Relaxed point defects in Cu2CdGeTe4 (I-42m)

Each is one defect in a periodic cell, named by the atoms that it adds and removes. Nearby atoms may have rearranged, and its site needn't be the most stable one. Unless it was free, the lattice is the bulk crystal's, which may come from another functional.

One Ge vacancy (Cd6Cu12Ge5Te24, charge -4), loosely relaxed in r2SCAN:
47
Lattice="3.0914 -9.2743 -5.9979 3.0914 9.2743 -5.9979 9.2743 -3.0914 5.9979" pbc="T T T"
Cd 6.163 0.006 -11.918
Cu 6.083 -3.033 -8.918
Te 7.629 -4.703 -7.648
Te 10.867 -1.468 -7.644
Te 7.547 1.366 -7.562
Te 4.735 4.702 -7.634
Te 4.863 -1.315 -7.521
Cd 3.217 -2.975 -6.146
Cd 9.173 2.975 -6.096
Ge 6.16 -6.14 -6.01
Ge 12.359 -0.013 -5.993
Cd 9.141 -3.019 -5.852
Cd 3.169 3.003 -5.848
Te 4.816 1.357 -4.464
Te 7.646 -7.639 -4.401
Te 4.725 -4.68 -4.359
Te 10.918 -4.694 -4.362
Te 7.53 -1.35 -4.446
Te 7.613 4.705 -4.355
Te 13.818 -1.432 -4.275
Te 10.901 1.44 -4.335
Te 4.726 7.641 -4.288
Cu 3.144 0.089 -3.051
Cu 6.065 3.043 -3.052
Cu 6.148 -9.183 -2.951
Cu 3.193 -6.206 -2.958
Cu 9.276 -6.179 -3.02
Cu 6.31 -3.073 -3.037
Cu 9.247 -0.127 -3.049
Cu 9.243 6.179 -2.999
Cu 12.435 -3.167 -2.917
Te 7.815 1.619 -1.774
Te 4.564 -1.652 -1.716
Te 10.744 -7.8 -1.636
Te 7.81 -4.593 -1.606
Te 10.778 -1.639 -1.627
Te 1.608 1.612 -1.624
Te 10.74 4.54 -1.635
Cd 6.182 0.023 -0.093
Ge 3.088 -3.057 -0.004
Ge 9.299 -3.1 -0.019
Ge 9.212 3.06 -0.017
Te 10.759 -4.54 1.648
Te 7.798 -1.628 1.62
Te 10.729 1.657 1.633
Cu 9.311 -6.193 2.995
Cu 9.277 0.001 2.994

One Ge vacancy (Cd6Cu12Ge5Te24, charge -2), loosely relaxed in r2SCAN:
47
Lattice="3.0914 -9.2743 -5.9979 3.0914 9.2743 -5.9979 9.2743 -3.0914 5.9979" pbc="T T T"
Cd 6.181 0.013 -11.933
Cu 6.045 -3.036 -8.945
Te 7.607 -4.689 -7.665
Te 10.849 -1.447 -7.651
Te 4.755 4.685 -7.639
Te 4.811 -1.333 -7.524
Te 7.516 1.34 -7.485
Cd 3.198 -3.012 -6.125
Cd 9.176 2.994 -6.11
Ge 6.17 -6.163 -6.018
Ge 12.365 -0.012 -6.004
Ge 6.165 6.199 -5.972
Cd 9.133 -2.987 -5.905
Cd 3.2 2.974 -5.909
Te 7.638 -7.643 -4.391
Te 4.73 -4.71 -4.36
Te 10.894 -4.697 -4.384
Te 7.52 -1.341 -4.373
Te 4.851 1.368 -4.378
Te 10.911 1.454 -4.356
Te 13.826 -1.433 -4.292
Te 7.629 4.713 -4.349
Te 4.712 7.646 -4.276
Cu 9.268 -0.087 -3.055
Cu 9.27 -6.169 -3.034
Cu 12.419 -3.174 -2.977
Cu 6.27 -3.074 -3.034
Cu 3.152 0.064 -3.041
Cu 6.115 3.071 -3.009
Cu 9.243 6.199 -2.998
Cu 6.118 -9.153 -2.948
Cu 3.22 -6.235 -2.95
Te 10.731 -7.797 -1.652
Te 4.544 -1.668 -1.671
Te 10.78 -1.656 -1.654
Te 1.616 1.616 -1.659
Te 7.845 1.636 -1.708
Te 10.756 4.555 -1.654
Te 7.806 -4.581 -1.634
Cd 6.184 0.015 -0.064
Ge 9.29 -3.104 -0.017
Ge 9.259 3.093 -0.025
Te 10.76 -4.551 1.639
Te 7.806 -1.628 1.625
Te 10.742 1.628 1.611
Cu 9.321 -6.206 2.996
Cu 9.27 0.016 2.99

One Ge vacancy (Cd6Cu12Ge5Te24, charge -3, atomic moments summing to 0.7 μB), loosely relaxed in r2SCAN:
47
Lattice="3.0914 -9.2743 -5.9979 3.0914 9.2743 -5.9979 9.2743 -3.0914 5.9979" pbc="T T T"
Cd 6.173 0.011 -11.927
Cu 6.066 -3.037 -8.928
Te 7.619 -4.697 -7.655
Te 10.862 -1.45 -7.651
Te 4.751 4.691 -7.643
Te 4.83 -1.325 -7.525
Te 7.523 1.352 -7.518
Cd 3.204 -2.998 -6.138
Cd 9.173 2.982 -6.108
Ge 6.168 -6.155 -6.013
Ge 12.364 -0.013 -5.996
Ge 6.166 6.205 -5.982
Cd 9.135 -2.991 -5.891
Cd 3.192 2.98 -5.899
Te 7.641 -7.643 -4.394
Te 4.728 -4.697 -4.364
Te 10.899 -4.694 -4.383
Te 7.522 -1.347 -4.395
Te 4.833 1.369 -4.399
Te 7.627 4.711 -4.355
Te 13.825 -1.434 -4.284
Te 10.904 1.448 -4.349
Te 4.718 7.646 -4.28
Cu 3.213 -6.225 -2.96
Cu 9.273 -6.173 -3.031
Cu 12.422 -3.173 -2.958
Cu 6.284 -3.08 -3.029
Cu 9.257 -0.1 -3.049
Cu 3.143 0.073 -3.039
Cu 6.101 3.068 -3.022
Cu 9.244 6.192 -2.997
Cu 6.127 -9.161 -2.945
Te 4.549 -1.664 -1.688
Te 7.835 1.633 -1.729
Te 10.735 -7.8 -1.646
Te 7.809 -4.59 -1.617
Te 10.774 -1.652 -1.646
Te 1.61 1.617 -1.644
Te 10.751 4.548 -1.647
Cd 6.182 0.018 -0.076
Ge 9.294 -3.104 -0.016
Ge 9.245 3.08 -0.017
Te 10.761 -4.548 1.642
Te 7.802 -1.628 1.622
Te 10.746 1.638 1.62
Cu 9.317 -6.203 2.994
Cu 9.272 0.012 2.988

One Ge vacancy (Cd6Cu12Ge5Te24, charge -1, atomic moments summing to 0.7 μB), relaxed in r2SCAN:
47
Lattice="3.0914 -9.2743 -5.9979 3.0914 9.2743 -5.9979 9.2743 -3.0914 5.9979" pbc="T T T"
Cd 6.178 0.006 -11.94
Cu 6.067 -3.055 -8.94
Cu 9.224 0.094 -8.938
Te 7.613 -4.706 -7.658
Te 10.864 -1.458 -7.646
Te 4.734 4.697 -7.635
Te 4.834 -1.345 -7.523
Te 7.535 1.373 -7.522
Cd 3.185 -3.008 -6.127
Cd 9.186 3.013 -6.09
Ge 6.168 -6.183 -6.012
Ge 12.363 -0.015 -5.996
Ge 6.165 6.202 -5.983
Cd 9.148 -3.007 -5.909
Cd 3.176 2.986 -5.907
Te 7.634 -7.645 -4.365
Te 4.731 -4.714 -4.358
Te 10.893 -4.709 -4.373
Te 7.536 -1.334 -4.39
Te 4.852 1.379 -4.402
Te 10.914 1.463 -4.358
Te 7.63 4.723 -4.353
Te 13.819 -1.452 -4.285
Te 4.708 7.642 -4.278
Cu 6.261 -3.062 -3.051
Cu 9.273 -0.074 -3.06
Cu 3.152 0.068 -3.054
Cu 9.278 -6.174 -3.016
Cu 6.121 3.073 -3.028
Cu 9.253 6.195 -3.005
Cu 3.189 -6.202 -2.948
Cu 12.407 -3.187 -2.949
Te 7.795 -4.572 -1.651
Te 4.548 -1.651 -1.676
Te 10.767 -1.658 -1.653
Te 1.619 1.608 -1.663
Te 7.836 1.635 -1.703
Te 10.751 4.556 -1.653
Te 10.735 -7.813 -1.643
Cd 6.184 0.015 -0.05
Ge 9.278 -3.101 -0.016
Ge 9.26 3.09 -0.026
Te 10.759 -4.548 1.632
Te 7.809 -1.626 1.63
Te 10.738 1.631 1.622
Cu 9.315 -6.195 2.995
Cu 9.277 0.012 2.994

One interstitial Te atom (Cd6Cu12Ge6Te25, charge -2), loosely relaxed in r2SCAN:
49
Lattice="3.0914 -9.2743 -5.9979 3.0914 9.2743 -5.9979 9.2743 -3.0914 5.9979" pbc="T T T"
Cu 9.279 -0.039 -8.972
Cu 6.247 2.962 -9.01
Cu 6.247 -3.183 -8.894
Te 4.894 4.778 -7.775
Te 4.696 -1.499 -7.726
Te 11.002 -1.466 -7.711
Te 7.636 1.353 -7.565
Cd 9.562 -3.377 -6.275
Cd 3.224 3.205 -6.232
Cd 3.153 -3.124 -6.011
Ge 12.425 -0.066 -5.977
Ge 6.214 -6.222 -5.905
Cd 15.316 -3.275 -5.898
Ge 6.142 -0.149 -5.94
Cd 9.104 2.957 -5.762
Te 11.881 -6.446 -4.459
Te 7.704 -1.76 -4.537
Te 4.56 1.412 -4.542
Te 4.744 -4.748 -4.289
Te 13.784 -1.549 -4.267
Te 10.963 1.348 -4.337
Te 7.547 4.797 -4.303
Te 4.726 7.584 -4.283
Te 7.668 -7.642 -4.24
Te 10.231 -4.2 -3.742
Cu 9.224 -0.191 -3.266
Cu 6.045 2.983 -3.24
Cu 6.181 -3.08 -2.912
Cu 3.118 -0.002 -2.94
Cu 12.256 -2.957 -2.766
Cu 8.984 -6.198 -2.586
Te 7.793 1.559 -2.08
Te 10.863 4.494 -1.841
Te 10.761 -7.853 -1.611
Te 4.691 -1.486 -1.571
Te 4.587 4.382 -1.635
Te 10.614 -1.45 -1.524
Te 1.647 1.444 -1.39
Te 7.566 -4.552 -1.296
Ge 8.474 3.847 -0.835
Ge 3.146 -2.984 -0.032
Cd 6.448 0.324 0.031
Ge 9.264 -3.038 0.081
Te 10.81 -4.531 1.61
Te 7.879 -1.512 1.68
Te 11.139 1.22 1.838
Cu 9.398 -6.257 2.84
Cu 6.289 -3.08 2.898
Cu 9.428 -0.17 3.214

One interstitial Te atom (Cd6Cu12Ge6Te25, charge -1, atomic moments summing to 0.7 μB), relaxed in r2SCAN:
49
Lattice="3.0914 -9.2743 -5.9979 3.0914 9.2743 -5.9979 9.2743 -3.0914 5.9979" pbc="T T T"
Cu 6.216 -3.227 -8.953
Cu 9.23 -0.068 -8.99
Cu 6.22 2.947 -8.996
Te 11.006 -1.461 -7.765
Te 4.831 4.715 -7.741
Te 7.671 -4.87 -7.63
Te 4.784 -1.506 -7.62
Te 7.642 1.359 -7.56
Cd 9.375 -3.149 -6.261
Cd 3.282 3.05 -6.147
Cd 3.136 -3.135 -5.998
Ge 6.186 -6.225 -5.941
Ge 6.181 -0.088 -5.897
Cd 9.087 2.939 -5.722
Te 7.674 -1.601 -4.395
Te 4.717 1.423 -4.381
Te 7.621 -7.684 -4.287
Te 12.36 -5.791 -4.317
Te 4.724 -4.782 -4.303
Te 13.799 -1.544 -4.348
Te 10.977 1.355 -4.347
Te 7.549 4.78 -4.264
Te 4.675 7.568 -4.326
Te 10.024 -4.228 -3.783
Cu 9.332 -0.15 -3.088
Cu 12.303 -3.219 -3.041
Cu 6.223 2.951 -2.992
Cu 6.153 -3.115 -2.937
Cu 3.109 0.015 -2.95
Cu 8.928 -6.265 -2.612
Te 10.842 4.499 -1.905
Te 10.763 -7.823 -1.675
Te 7.944 1.549 -1.739
Te 4.587 -1.585 -1.61
Te 10.766 -1.649 -1.595
Te 1.619 1.495 -1.478
Te 7.515 -4.589 -1.311
Ge 8.448 4.018 -0.798
Ge 9.32 -9.317 -0.038
Ge 3.085 -3.069 -0.01
Ge 9.255 -3.106 0.04
Cd 6.242 0.14 -0.037
Cd 12.236 6.009 -0.001
Te 10.809 -4.533 1.622
Te 7.886 -1.519 1.599
Te 11.04 1.227 1.728
Cu 9.408 -6.273 2.84
Cu 6.305 -3.063 2.841
Cu 9.377 -0.112 3.133

One interstitial Cd atom (Cd7Cu12Ge6Te24, charge +2), relaxed in r2SCAN:
49
Lattice="3.0914 -9.2743 -5.9979 3.0914 9.2743 -5.9979 9.2743 -3.0914 5.9979" pbc="T T T"
Cu 6.179 -3.113 -8.918
Cu 9.3 -0.006 -8.936
Te 4.641 4.644 -7.777
Te 7.658 -4.742 -7.617
Te 4.736 -1.457 -7.63
Te 7.65 1.449 -7.638
Te 10.892 -1.484 -7.441
Ge 6.026 6.057 -6.088
Ge 6.151 -6.155 -5.995
Cd 3.116 -3.073 -5.968
Ge 6.193 -0.013 -5.985
Cd 9.18 -3.17 -5.854
Te 10.927 1.449 -4.355
Te 4.756 1.463 -4.354
Te 7.61 4.707 -4.393
Te 4.682 7.607 -4.351
Te 7.688 -7.582 -4.342
Te 4.742 -4.711 -4.309
Te 10.951 -4.722 -4.309
Te 13.833 -1.469 -4.324
Te 7.617 -1.436 -4.292
Cu 3.117 -6.213 -3.019
Cu 12.395 -3.091 -2.955
Cu 3.126 0.018 -2.978
Cu 9.326 -0.038 -3.017
Cu 6.167 3.104 -2.99
Cu 9.32 -6.163 -2.948
Cu 6.19 -3.081 -2.928
Te 7.952 1.739 -1.783
Te 1.657 1.651 -1.67
Te 10.768 4.587 -1.66
Te 10.773 -7.799 -1.645
Te 7.831 -4.551 -1.64
Te 10.743 -1.651 -1.643
Te 4.538 -1.643 -1.583
Cd 6.422 0.249 -0.106
Cd 12.374 -12.296 -0.024
Ge 9.361 -9.221 0.045
Cd 6.231 -6.209 -0.026
Ge 9.306 -3.112 -0.01
Cd 12.362 -0.03 0.004
Ge 9.309 3.149 0.004
Cd 4.72 -1.448 1.517
Te 7.885 -1.571 1.64
Te 10.776 1.674 1.625
Te 10.757 -4.527 1.671
Cu 9.257 -6.154 2.96
Cu 6.19 -3.054 3.033
Cu 9.334 0.063 3.02

One interstitial Cd atom (Cd7Cu12Ge6Te24, charge +1, atomic moments summing to 0.7 μB), relaxed in r2SCAN:
49
Lattice="3.0914 -9.2743 -5.9979 3.0914 9.2743 -5.9979 9.2743 -3.0914 5.9979" pbc="T T T"
Cu 6.184 -3.089 -8.925
Cu 9.304 0.001 -8.93
Te 4.558 4.558 -7.824
Te 7.664 -4.727 -7.632
Te 4.725 -1.45 -7.621
Te 7.639 1.466 -7.647
Te 10.904 -1.483 -7.456
Ge 5.995 6.012 -6.124
Ge 6.163 -6.136 -5.984
Ge 6.193 0.004 -5.984
Cd 3.08 3.058 -5.968
Cd 9.189 -3.158 -5.868
Cd 3.118 -3.069 -5.949
Te 13.833 -1.5 -4.369
Te 10.892 1.456 -4.393
Te 7.652 4.701 -4.357
Te 7.692 -7.59 -4.34
Te 4.739 -4.698 -4.287
Te 10.948 -4.723 -4.314
Te 7.616 -1.438 -4.296
Te 4.758 1.469 -4.337
Te 4.682 7.645 -4.334
Cu 3.097 -6.23 -3.053
Cu 12.389 -3.085 -2.966
Cu 3.125 0.026 -2.963
Cu 9.329 -0.04 -3.018
Cu 6.187 3.104 -2.977
Cu 9.325 -6.17 -2.948
Cu 6.189 -3.068 -2.9
Te 7.966 1.734 -1.76
Te 1.662 1.669 -1.662
Te 10.8 4.581 -1.656
Te 10.78 -7.798 -1.629
Te 7.843 -4.549 -1.639
Te 4.579 -1.582 -1.56
Te 10.752 -1.643 -1.636
Cd 6.416 0.234 -0.111
Ge 9.35 -9.226 0.045
Cd 6.199 -6.179 -0.042
Ge 9.314 -3.107 0
Cd 0.049 0.049 -0.034
Ge 9.332 3.154 0.004
Cd 4.685 -1.487 1.488
Te 7.876 -1.575 1.64
Te 10.775 1.675 1.648
Te 10.759 -4.532 1.688
Cu 9.242 -6.176 2.937
Cu 6.208 -3.061 3.043
Cu 9.323 0.057 3.02

One interstitial Ge atom (Cd6Cu12Ge7Te24, charge +1, atomic moments summing to 0.6 μB), loosely relaxed in r2SCAN:
49
Lattice="3.0914 -9.2743 -5.9979 3.0914 9.2743 -5.9979 9.2743 -3.0914 5.9979" pbc="T T T"
Cu 6.16 -3.093 -8.955
Cu 9.288 -0.042 -8.929
Te 7.63 -4.737 -7.656
Te 4.742 4.737 -7.661
Te 4.731 -1.444 -7.641
Te 7.67 1.48 -7.638
Te 10.853 -1.495 -7.368
Ge 6.132 -6.182 -6.004
Cd 3.115 -3.091 -6.003
Ge 6.191 0.015 -6.003
Cd 3.103 3.115 -6.021
Cd 9.115 -3.242 -5.832
Te 7.691 -7.656 -4.384
Te 4.751 1.491 -4.372
Te 7.637 4.664 -4.363
Te 4.713 -4.693 -4.346
Te 10.956 -4.722 -4.309
Te 7.634 -1.407 -4.313
Te 13.84 -1.437 -4.303
Te 10.937 1.499 -4.317
Te 4.626 7.67 -4.348
Cu 3.113 -6.163 -2.989
Cu 9.317 -6.209 -3.007
Cu 6.223 -3.108 -3.021
Cu 12.392 -3.069 -2.962
Cu 3.139 0 -3.042
Cu 9.323 0.003 -3.004
Cu 6.175 3.09 -2.969
Cu 9.217 6.207 -2.934
Te 10.782 -7.816 -1.673
Te 7.851 -4.572 -1.699
Te 4.6 -1.627 -1.713
Te 10.746 -1.628 -1.651
Te 1.651 1.613 -1.71
Te 7.911 1.704 -1.718
Te 10.765 4.597 -1.638
Cd 6.316 0.084 -0.151
Cd 12.356 -12.257 -0.022
Cd 6.259 -6.183 -0.026
Ge 9.317 -3.139 -0.019
Ge 3.097 -3.045 -0.011
Ge 9.309 3.137 0.01
Ge 9.369 -9.177 0.069
Te 10.781 -4.567 1.638
Te 7.844 -1.64 1.616
Te 10.743 1.649 1.639
Ge 4.722 -1.442 1.757
Cu 9.31 -6.148 3.025
Cu 9.301 -0.002 2.99

Te in place of one Cu atom (Cd6Cu11Ge6Te25, charge +3), loosely relaxed in r2SCAN:
48
Lattice="3.0914 -9.2743 -5.9979 3.0914 9.2743 -5.9979 9.2743 -3.0914 5.9979" pbc="T T T"
Cu 6.202 -3.107 -9.008
Te 6.153 3.076 -8.921
Te 7.657 -4.74 -7.693
Te 4.75 -1.478 -7.687
Te 10.92 -1.505 -7.67
Te 4.407 4.963 -7.492
Te 7.968 1.158 -7.436
Ge 6.247 -6.223 -6.058
Cd 9.258 -3.117 -6.029
Ge 6.136 -0.074 -5.939
Te 4.948 -4.457 -4.522
Te 13.602 -1.698 -4.512
Te 7.679 -7.616 -4.352
Te 10.884 -4.741 -4.377
Te 4.714 7.635 -4.352
Te 7.663 -1.487 -4.333
Te 10.91 1.427 -4.285
Te 4.759 1.465 -4.325
Te 7.616 4.726 -4.344
Cu 6.31 -9.369 -3.143
Cu 9.297 -6.179 -2.98
Cu 3.101 0.017 -3.004
Cu 9.248 -0.023 -2.969
Cu 6.221 3.085 -2.983
Cu 12.275 -3.186 -2.912
Cu 6.267 -3.029 -2.869
Te 10.742 -7.845 -1.677
Te 4.542 -1.61 -1.654
Te 7.822 1.627 -1.657
Te 1.64 1.652 -1.692
Te 7.85 -4.573 -1.622
Te 10.703 -1.647 -1.635
Te 10.68 4.589 -1.644
Ge 9.191 -9.212 -0.063
Cd 12.248 -6.094 -0.081
Cd 0.101 -0.055 -0.103
Ge 9.248 -3.074 0.014
Ge 3.135 -3.037 0.03
Cd 6.202 0 -0.009
Ge 9.264 3.079 -0.004
Cd 6.267 -6.105 0.11
Cd 12.251 -0.099 0.121
Te 10.731 -4.493 1.648
Te 7.816 -1.623 1.647
Te 10.708 1.667 1.682
Cu 9.165 -6.046 2.902
Cu 6.179 -3.092 2.934
Cu 9.28 -0.008 2.985

Te in place of one Cu atom (Cd6Cu11Ge6Te25, charge +1), loosely relaxed in r2SCAN:
48
Lattice="3.0914 -9.2743 -5.9979 3.0914 9.2743 -5.9979 9.2743 -3.0914 5.9979" pbc="T T T"
Cu 6.162 -3.109 -9.012
Te 7.632 -4.76 -7.698
Te 10.898 -1.591 -7.732
Te 4.668 -1.504 -7.693
Te 4.484 4.899 -7.566
Te 8.127 0.958 -7.27
Ge 6.183 -6.251 -6.088
Cd 9.26 -3.143 -6.019
Cd 15.271 -2.977 -5.998
Ge 6.14 -0.154 -5.954
Ge 12.22 -0.052 -6.037
Ge 6.077 6.294 -5.981
Te 4.957 -4.465 -4.535
Te 7.629 -7.626 -4.364
Te 10.908 -4.75 -4.362
Te 13.719 -1.32 -4.37
Te 4.749 1.432 -4.373
Te 4.58 7.718 -4.392
Te 7.71 -1.477 -4.297
Te 10.905 1.497 -4.332
Te 7.511 4.797 -4.343
Cu 6.296 -9.437 -3.201
Cu 12.396 -3.098 -3.092
Cu 9.286 -6.201 -3.008
Cu 3.096 0 -3.016
Cu 9.319 0.022 -2.983
Cu 6.191 3.061 -3.012
Cu 6.311 -3.009 -2.881
Te 3.774 -5.916 -2.324
Te 10.649 -7.913 -1.68
Te 10.747 -1.671 -1.701
Te 4.526 -1.642 -1.661
Te 1.582 1.587 -1.691
Te 7.801 1.608 -1.674
Te 10.687 4.551 -1.663
Te 7.853 -4.585 -1.632
Cd 12.188 -6.191 -0.1
Ge 9.271 -3.065 -0.032
Cd 12.28 -0.083 0.049
Cd 6.164 -0.003 -0.016
Ge 9.241 3.066 -0.021
Cd 6.161 -6.025 0.104
Te 10.729 -4.504 1.621
Te 7.807 -1.644 1.615
Te 10.692 1.624 1.646
Cu 9.204 -6.072 2.91
Cu 6.2 -3.141 2.91
Cu 9.259 -0.024 2.986

Cu in place of one Te atom (Cd6Cu13Ge6Te23, charge -1), relaxed in r2SCAN:
48
Lattice="3.0914 -9.2743 -5.9979 3.0914 9.2743 -5.9979 9.2743 -3.0914 5.9979" pbc="T T T"
Cd 6.201 0.029 -11.933
Cu 6.132 -3.077 -8.97
Cu 7.499 1.293 -7.858
Te 7.656 -4.719 -7.682
Te 4.632 -1.556 -7.568
Te 10.876 -1.458 -7.577
Te 4.759 4.73 -7.606
Ge 6.283 0.092 -6.219
Ge 6.185 -6.167 -6.031
Cd 9.188 -3.088 -5.92
Ge 12.386 0.004 -5.931
Cd 3.125 3.066 -5.944
Te 10.813 1.497 -4.462
Te 7.679 4.639 -4.452
Te 7.687 -7.578 -4.376
Te 7.594 -1.399 -4.352
Te 4.764 1.402 -4.396
Te 4.795 -4.695 -4.334
Te 10.92 -4.705 -4.349
Te 13.884 -1.453 -4.197
Te 4.73 7.729 -4.193
Cu 6.326 -9.189 -2.981
Cu 3.176 -6.085 -2.981
Cu 9.307 -6.146 -2.963
Cu 3.123 -0.019 -3.007
Cu 9.313 -0.011 -3.018
Cu 12.317 3.015 -3.008
Cu 6.174 3.087 -3.04
Cu 9.202 6.132 -3.004
Cu 6.269 -3.083 -2.934
Cu 12.378 -3.13 -2.932
Te 1.638 1.613 -1.664
Te 7.83 1.638 -1.689
Te 10.738 -7.837 -1.635
Te 7.85 -4.557 -1.588
Te 4.575 -1.629 -1.646
Te 10.763 -1.609 -1.633
Te 10.76 4.56 -1.619
Cd 5.902 -6.439 -0.536
Ge 9.279 -3.068 0.009
Cd 6.214 0.021 -0.019
Ge 9.26 3.102 -0.009
Cd 12.304 -6.219 0.065
Ge 3.116 -3.038 0.068
Te 10.731 1.644 1.63
Te 10.691 -4.551 1.692
Te 7.788 -1.64 1.674
Cu 9.28 -0.003 2.993

Cu in place of one Te atom (Cd6Cu13Ge6Te23, charge -3), relaxed in r2SCAN:
48
Lattice="3.0914 -9.2743 -5.9979 3.0914 9.2743 -5.9979 9.2743 -3.0914 5.9979" pbc="T T T"
Te 7.598 -1.25 -9.962
Cu 6.067 -3.056 -8.866
Cu 7.126 0.85 -8.325
Te 7.677 -4.716 -7.73
Te 10.888 -1.481 -7.662
Te 4.793 4.741 -7.667
Te 4.51 -1.646 -7.406
Cd 8.602 2.533 -6.929
Ge 6.274 0.023 -6.22
Ge 6.196 -6.146 -6.043
Cd 9.233 -3.066 -6.006
Cd 3.159 3.096 -6.032
Ge 12.342 -0.088 -5.78
Ge 6.124 6.247 -5.767
Te 10.629 1.622 -4.621
Te 7.77 4.49 -4.597
Te 7.744 -7.546 -4.408
Te 7.608 -1.457 -4.369
Te 4.746 1.398 -4.422
Te 4.804 -4.666 -4.343
Te 10.95 -4.647 -4.339
Te 14.203 -1.554 -3.981
Cu 9.293 0.047 -3.106
Cu 12.256 2.964 -3.076
Cu 6.212 3.089 -3.098
Cu 9.179 6.063 -3.095
Cu 9.319 -6.087 -2.962
Cu 3.145 -0.04 -3.009
Cu 6.375 -9.069 -2.939
Cu 6.292 -3.104 -2.93
Cu 12.455 -3.114 -2.872
Cu 3.451 -6.096 -2.746
Te 10.744 -1.576 -1.7
Te 1.652 1.626 -1.699
Te 7.803 1.625 -1.67
Te 10.637 -7.894 -1.61
Te 4.544 -1.692 -1.607
Te 10.733 4.528 -1.638
Te 7.782 -4.627 -1.531
Cd 6.185 -0.031 -0.055
Cd 12.343 -12.322 -0.022
Ge 9.257 -3.067 -0.04
Ge 9.239 3.101 0.005
Cd 12.14 -6.316 0.138
Te 10.747 1.648 1.625
Te 10.633 -4.515 1.72
Te 7.785 -1.647 1.655
Cu 9.253 0.021 2.999

Cu in place of one Te atom (Cd6Cu13Ge6Te23, charge -2, atomic moments summing to 0.7 μB), loosely relaxed in r2SCAN:
48
Lattice="3.0914 -9.2743 -5.9979 3.0914 9.2743 -5.9979 9.2743 -3.0914 5.9979" pbc="T T T"
Te 7.625 -1.288 -9.947
Cu 6.065 -3.064 -8.87
Cu 7.139 0.866 -8.331
Te 7.673 -4.723 -7.724
Te 4.777 4.745 -7.654
Te 10.897 -1.491 -7.636
Te 4.51 -1.654 -7.418
Cd 8.602 2.553 -6.925
Ge 6.249 0.017 -6.24
Ge 6.203 -6.162 -6.041
Cd 9.228 -3.085 -5.992
Cd 3.138 3.086 -6.02
Ge 12.372 -0.072 -5.824
Ge 6.146 6.277 -5.814
Te 10.688 1.584 -4.61
Te 7.755 4.538 -4.589
Te 7.739 -7.558 -4.397
Te 7.601 -1.436 -4.386
Te 4.765 1.402 -4.435
Te 4.8 -4.688 -4.344
Te 10.941 -4.664 -4.331
Te 14.122 -1.538 -4.004
Cu 9.292 0.042 -3.104
Cu 12.262 2.971 -3.066
Cu 6.219 3.1 -3.101
Cu 9.185 6.076 -3.086
Cu 3.142 -0.026 -3.013
Cu 6.387 -9.082 -2.917
Cu 9.313 -6.092 -2.948
Cu 6.285 -3.1 -2.945
Cu 12.431 -3.13 -2.86
Cu 3.406 -6.09 -2.757
Te 10.725 -1.593 -1.688
Te 1.65 1.618 -1.682
Te 7.811 1.635 -1.681
Te 10.666 -7.886 -1.619
Te 4.566 -1.66 -1.636
Te 10.735 4.535 -1.634
Te 7.768 -4.622 -1.549
Cd 6.204 -0.016 -0.057
Cd 12.351 -12.339 0.008
Ge 9.242 -3.072 -0.029
Ge 9.245 3.099 0.005
Cd 12.147 -6.312 0.151
Te 10.742 1.643 1.629
Te 10.635 -4.516 1.72
Te 7.783 -1.64 1.659
Cu 9.269 0.01 2.999

Cu in place of one Ge atom (Cd6Cu13Ge5Te24, charge -3), relaxed in r2SCAN:
48
Lattice="3.0914 -9.2743 -5.9979 3.0914 9.2743 -5.9979 9.2743 -3.0914 5.9979" pbc="T T T"
Cd 6.162 -0.001 -11.932
Cu 6.118 -3.069 -8.972
Te 7.628 -4.708 -7.652
Te 10.879 -1.477 -7.653
Te 4.791 -1.388 -7.608
Te 7.597 1.416 -7.61
Te 4.724 4.704 -7.637
Cd 3.177 -3.011 -6.1
Cd 9.207 3.008 -6.052
Ge 6.164 -6.147 -6.004
Cu 6.172 0.029 -6.001
Ge 12.352 -0.008 -6
Cd 9.172 -3.04 -5.901
Cd 3.15 3.014 -5.908
Te 7.646 -7.637 -4.391
Te 4.725 -4.687 -4.352
Te 10.909 -4.712 -4.371
Te 7.576 -1.396 -4.398
Te 4.773 1.418 -4.381
Te 13.817 -1.433 -4.304
Te 10.905 1.444 -4.331
Te 7.627 4.708 -4.345
Te 4.728 7.639 -4.3
Cu 6.172 -9.223 -2.972
Cu 3.146 -6.188 -2.978
Cu 9.276 -6.187 -3.012
Cu 6.26 -3.078 -3.006
Cu 12.406 -3.136 -2.977
Cu 9.259 -0.083 -3.028
Cu 3.108 0.056 -3.023
Cu 6.133 3.067 -3.002
Cu 9.263 6.177 -3.001
Te 4.552 -1.644 -1.696
Te 7.819 1.606 -1.727
Te 10.742 -7.812 -1.642
Te 7.814 -4.585 -1.616
Te 10.771 -1.648 -1.643
Te 1.607 1.617 -1.618
Te 10.741 4.54 -1.634
Cd 6.181 0.008 -0.06
Ge 3.088 -3.074 0.002
Ge 9.297 -3.102 -0.015
Ge 9.231 3.063 -0.012
Te 7.81 -1.635 1.628
Te 10.728 1.633 1.624
Te 10.754 -4.547 1.651
Cu 9.301 -6.188 3
Cu 9.279 -0.005 2.997
